Relaxed structures: V15Ru

One point defect at a time was put into V15Ru: V vacancy (site 1 of 4); B interstitial; C interstitial. The perfect cell has 32 atoms. Its lattice was held, and the atoms relaxed.

A neutral V vacancy (site 1 of 4) in V15Ru (Pm-3m), 32-atom cell, relaxed in r2SCAN:
{"group": "Fm-3m", "cell": {"a": 11.911}, "sites": [["Ru", "8c", 0.25, 0.25, 0.25], ["V", "4b", 0, 0, 0.5], ["V", "24d", 0, 0.25, 0.25], ["V", "24e", 0, 0, 0.2574], ["V", "32f", 0.1168, 0.1168, 0.1168], ["V", "32f", 0.1284, 0.1284, 0.3716]]}

A neutral V vacancy (site 1 of 4) in V15Ru (Pm-3m), 32-atom cell, relaxed in PBEsol:
{"group": "Fm-3m", "cell": {"a": 11.825}, "sites": [["Ru", "8c", 0.25, 0.25, 0.25], ["V", "4b", 0, 0, 0.5], ["V", "24d", 0, 0.25, 0.25], ["V", "24e", 0, 0, 0.2567], ["V", "32f", 0.1181, 0.1181, 0.1181], ["V", "32f", 0.1276, 0.1276, 0.3724]]}

A neutral B interstitial in V15Ru (Pm-3m), 32-atom cell, relaxed in r2SCAN:
{"group": "I4mm", "cell": {"a": 8.423, "c": 11.911}, "sites": [["B", "2a", 0, 0, 0.1287], ["Ru", "4b", 0, 0.5, 0.2471], ["V", "2a", 0, 0, 0.2927], ["V", "2a", 0, 0, 0.5079], ["V", "2a", 0, 0, 0.739], ["V", "2a", 0, 0, 0.9637], ["V", "4b", 0, 0.5, 0.495], ["V", "8c", 0.2456, 0.2456, 0.2467], ["V", "8c", 0.2464, 0.2464, 0.9988], ["V", "8d", 0, 0.2482, 0.1236], ["V", "8d", 0, 0.2545, 0.6219], ["V", "8d", 0, 0.2546, 0.8637], ["V", "8d", 0, 0.2581, 0.3819]]}

A neutral B interstitial in V15Ru (Pm-3m), 32-atom cell, relaxed in PBEsol:
{"group": "I4mm", "cell": {"a": 8.361, "c": 11.825}, "sites": [["B", "2a", 0, 0, 0.1283], ["Ru", "4b", 0, 0.5, 0.2473], ["V", "2a", 0, 0, 0.2922], ["V", "2a", 0, 0, 0.508], ["V", "2a", 0, 0, 0.739], ["V", "2a", 0, 0, 0.9633], ["V", "4b", 0, 0.5, 0.4952], ["V", "8c", 0.2462, 0.2462, 0.2469], ["V", "8c", 0.2467, 0.2467, 0.9987], ["V", "8d", 0, 0.2482, 0.1231], ["V", "8d", 0, 0.2538, 0.8648], ["V", "8d", 0, 0.2542, 0.6218], ["V", "8d", 0, 0.2573, 0.3813]]}

A neutral C interstitial in V15Ru (Pm-3m), 32-atom cell, relaxed in r2SCAN:
{"group": "I4mm", "cell": {"a": 8.423, "c": 11.911}, "sites": [["C", "2a", 0, 0, 0.1285], ["Ru", "4b", 0, 0.5, 0.2502], ["V", "2a", 0, 0, 0.2878], ["V", "2a", 0, 0, 0.5091], ["V", "2a", 0, 0, 0.7415], ["V", "2a", 0, 0, 0.9687], ["V", "4b", 0, 0.5, 0.4996], ["V", "8c", 0.2479, 0.2479, 0.2506], ["V", "8c", 0.248, 0.248, 0.0009], ["V", "8d", 0, 0.2416, 0.1269], ["V", "8d", 0, 0.255, 0.8685], ["V", "8d", 0, 0.2558, 0.6249], ["V", "8d", 0, 0.2572, 0.3829]]}

A neutral C interstitial in V15Ru (Pm-3m), 32-atom cell, relaxed in PBEsol:
{"group": "I4mm", "cell": {"a": 8.361, "c": 11.825}, "sites": [["C", "2a", 0, 0, 0.1284], ["Ru", "4b", 0, 0.5, 0.2502], ["V", "2a", 0, 0, 0.2879], ["V", "2a", 0, 0, 0.5095], ["V", "2a", 0, 0, 0.7416], ["V", "2a", 0, 0, 0.9683], ["V", "4b", 0, 0.5, 0.4995], ["V", "8c", 0.248, 0.248, 0.0009], ["V", "8c", 0.2481, 0.2481, 0.2506], ["V", "8d", 0, 0.2416, 0.1266], ["V", "8d", 0, 0.2544, 0.8692], ["V", "8d", 0, 0.2553, 0.6247], ["V", "8d", 0, 0.2565, 0.3828]]}
